Relaxed crystal structures

BaAg5Al7 (Imm2), relaxed in r2SCAN:
{"group": "Imm2", "cell": {"a": 5.495, "b": 9.466, "c": 9.343}, "sites": [["Ba", "2a", 0, 0, 0], ["Ag", "2b", 0, 0.5, 0.2763], ["Ag", "8e", 0.2486, 0.2576, 0.7499], ["Al", "2a", 0, 0, 0.3587], ["Al", "2a", 0, 0, 0.6422], ["Al", "2b", 0, 0.5, 0.7438], ["Al", "4d", 0, 0.2652, 0.4979], ["Al", "4d", 0, 0.3574, 0.0093]]}

Ba2Al8S13 (Pm), relaxed in r2SCAN:
{"group": "Pm", "cell": {"a": 5.906, "b": 14.748, "c": 6.162, "beta": 89.97}, "sites": [["Ba", "1a", 0, 0, 0.3439], ["Ba", "1b", 0.4844, 0.5, 0.7201], ["S", "1b", 0.9636, 0.5, 0.4099], ["Al", "2c", 0.5652, 0.2425, 0.3797], ["Al", "2c", 0.0664, 0.2446, 0.7419], ["Al", "2c", 0.5695, 0.0907, 0.8798], ["Al", "2c", 0.0822, 0.3784, 0.2291], ["S", "2c", 0.9554, 0.2462, 0.3848], ["S", "2c", 0.4541, 0.2303, 0.7348], ["S", "2c", 0.9546, 0.1088, 0.8475], ["S", "2c", 0.46, 0.3781, 0.2648], ["S", "2c", 0.9856, 0.3798, 0.8795], ["S", "2c", 0.4815, 0.1092, 0.2396]]}

Ba3Al12S20 (Pmn21), relaxed in r2SCAN:
{"group": "Pmn2_1", "cell": {"a": 14.734, "b": 18.617, "c": 5.914}, "sites": [["Ba", "2a", 0, 0.1117, 0.0013], ["Ba", "2a", 0, 0.431, 0.0178], ["Ba", "2a", 0, 0.7782, 0], ["Al", "4b", 0.2483, 0.1072, 0.583], ["Al", "4b", 0.2516, 0.4431, 0.5745], ["Al", "4b", 0.2457, 0.7677, 0.5811], ["Al", "4b", 0.1195, 0.2789, 0.5981], ["Al", "4b", 0.0916, 0.605, 0.5808], ["Al", "4b", 0.1203, 0.9429, 0.598], ["S", "2a", 0, 0.2165, 0.4804], ["S", "2a", 0, 0.8819, 0.48], ["S", "4b", 0.2495, 0.1133, 0.9723], ["S", "4b", 0.2676, 0.4413, 0.9608], ["S", "4b", 0.249, 0.774, 0.9717], ["S", "4b", 0.1184, 0.271, 0.9763], ["S", "4b", 0.1114, 0.5893, 0.9627], ["S", "4b", 0.1188, 0.9352, 0.9763], ["S", "4b", 0.3875, 0.2771, 0.9928], ["S", "4b", 0.3841, 0.605, 0.9999], ["S", "4b", 0.3833, 0.9419, 0.993]]}

Ba3Al12Se20 (Pmn21), relaxed in r2SCAN:
{"group": "Pmn2_1", "cell": {"a": 15.449, "b": 19.504, "c": 6.216}, "sites": [["Ba", "2a", 0, 0.1162, -0.0329], ["Ba", "2a", 0, 0.4319, 0.0013], ["Ba", "2a", 0, 0.7821, -0.0307], ["Al", "4b", 0.2485, 0.1083, 0.5822], ["Al", "4b", 0.2516, 0.4445, 0.5725], ["Al", "4b", 0.2458, 0.7672, 0.5802], ["Al", "4b", 0.1196, 0.2804, 0.5965], ["Al", "4b", 0.0881, 0.6048, 0.5795], ["Al", "4b", 0.1211, 0.9435, 0.5983], ["Se", "2a", 0, 0.2153, 0.4753], ["Se", "2a", 0, 0.8809, 0.476], ["Se", "4b", 0.246, 0.1122, 0.9749], ["Se", "4b", 0.2669, 0.4382, 0.9621], ["Se", "4b", 0.2456, 0.7711, 0.974], ["Se", "4b", 0.1158, 0.272, 0.9783], ["Se", "4b", 0.1088, 0.5884, 0.9648], ["Se", "4b", 0.1166, 0.9356, 0.9796], ["Se", "4b", 0.3901, 0.2758, 0.9876], ["Se", "4b", 0.3868, 0.6022, 0.9948], ["Se", "4b", 0.3852, 0.9402, 0.9873]]}

Ba3Al12S20 (Pm), relaxed in r2SCAN:
{"group": "Pm", "cell": {"a": 5.914, "b": 14.783, "c": 18.599, "beta": 89.94}, "sites": [["Ba", "1a", 0.015, 0, 0.1], ["Ba", "1a", 0.0138, 0, 0.4351], ["Ba", "1a", 0.0037, 0, 0.7772], ["Ba", "1b", 0.4953, 0.5, 0.2261], ["Ba", "1b", 0.4978, 0.5, 0.5571], ["Ba", "1b", 0.4983, 0.5, 0.8874], ["S", "1a", 0.4753, 0, 0.886], ["S", "1b", 0.9775, 0.5, 0.1237], ["S", "1b", 0.978, 0.5, 0.4545], ["S", "1b", 0.9829, 0.5, 0.7869], ["Al", "2c", 0.5791, 0.2439, 0.1142], ["Al", "2c", 0.5782, 0.2428, 0.4438], ["Al", "2c", 0.5803, 0.2458, 0.7733], ["Al", "2c", 0.0784, 0.2449, 0.2331], ["Al", "2c", 0.0793, 0.2441, 0.5643], ["Al", "2c", 0.0819, 0.2517, 0.8985], ["Al", "2c", 0.5837, 0.0904, 0.279], ["Al", "2c", 0.584, 0.0912, 0.6104], ["Al", "2c", 0.5958, 0.1188, 0.9471], ["Al", "2c", 0.0943, 0.3794, 0.0626], ["Al", "2c", 0.0955, 0.3784, 0.3946], ["Al", "2c", 0.0985, 0.3791, 0.7253], ["S", "2c", 0.9681, 0.2475, 0.1148], ["S", "2c", 0.968, 0.2466, 0.4458], ["S", "2c", 0.9706, 0.2489, 0.7803], ["S", "2c", 0.4659, 0.2294, 0.2308], ["S", "2c", 0.4666, 0.2303, 0.5608], ["S", "2c", 0.4714, 0.2496, 0.8931], ["S", "2c", 0.9675, 0.1086, 0.2668], ["S", "2c", 0.9681, 0.109, 0.5999], ["S", "2c", 0.9742, 0.1181, 0.9397], ["S", "2c", 0.4719, 0.3779, 0.0747], ["S", "2c", 0.4732, 0.378, 0.4051], ["S", "2c", 0.4766, 0.3805, 0.7336], ["S", "2c", 0.9978, 0.3796, 0.2787], ["S", "2c", 0.996, 0.3789, 0.6102], ["S", "2c", 0.9948, 0.3838, 0.947], ["S", "2c", 0.4964, 0.1122, 0.0636], ["S", "2c", 0.4955, 0.1092, 0.3977], ["S", "2c", 0.4902, 0.1133, 0.7279]]}

Ba3Al12S20 (P21), relaxed in r2SCAN:
{"group": "P2_1", "cell": {"a": 18.48, "b": 5.945, "c": 14.808, "beta": 90.35}, "sites": [["Ba", "2a", 0.1168, 0.004, 0.7625], ["Ba", "2a", 0.4492, 0, 0.7614], ["Ba", "2a", 0.7827, 0.0155, 0.734], ["Al", "2a", 0.1086, 0.5903, 1.0038], ["Al", "2a", 0.4382, 0.5809, 0.9971], ["Al", "2a", 0.7514, 0.5783, 0.9834], ["Al", "2a", 0.1046, 0.5855, 0.5072], ["Al", "2a", 0.4391, 0.58, 0.5015], ["Al", "2a", 0.7716, 0.5845, 0.498], ["Al", "2a", 0.2779, 0.5996, 0.8737], ["Al", "2a", 0.6285, 0.5967, 0.8856], ["Al", "2a", 0.9409, 0.6086, 0.8716], ["Al", "2a", 0.279, 0.6018, 0.6357], ["Al", "2a", 0.6103, 0.5959, 0.6365], ["Al", "2a", 0.941, 0.6026, 0.6305], ["S", "2a", 0.2143, 0.4878, 0.7535], ["S", "2a", 0.5639, 0.4724, 0.7646], ["S", "2a", 0.8769, 0.4964, 0.7511], ["S", "2a", 0.1246, 0.9754, 0.009], ["S", "2a", 0.444, 0.9677, 0.9945], ["S", "2a", 0.7739, 0.9726, -0.0056], ["S", "2a", 0.1099, 0.9737, 0.5021], ["S", "2a", 0.4426, 0.9674, 0.4947], ["S", "2a", 0.7764, 0.9734, 0.495], ["S", "2a", 0.2727, 0.9755, 0.8727], ["S", "2a", 0.609, 0.9744, 0.8728], ["S", "2a", 0.9368, 0.985, 0.865], ["S", "2a", 0.271, 0.9782, 0.6346], ["S", "2a", 0.6015, 0.972, 0.6329], ["S", "2a", 0.9355, 0.9799, 0.6272], ["S", "2a", 0.6075, 0.9867, 0.1354], ["S", "2a", 0.9436, 1.0005, 0.1264], ["S", "2a", 0.273, 0.9999, 0.3672], ["S", "2a", 0.6052, 0.9958, 0.364], ["S", "2a", 0.9438, 0.9961, 0.3616]]}
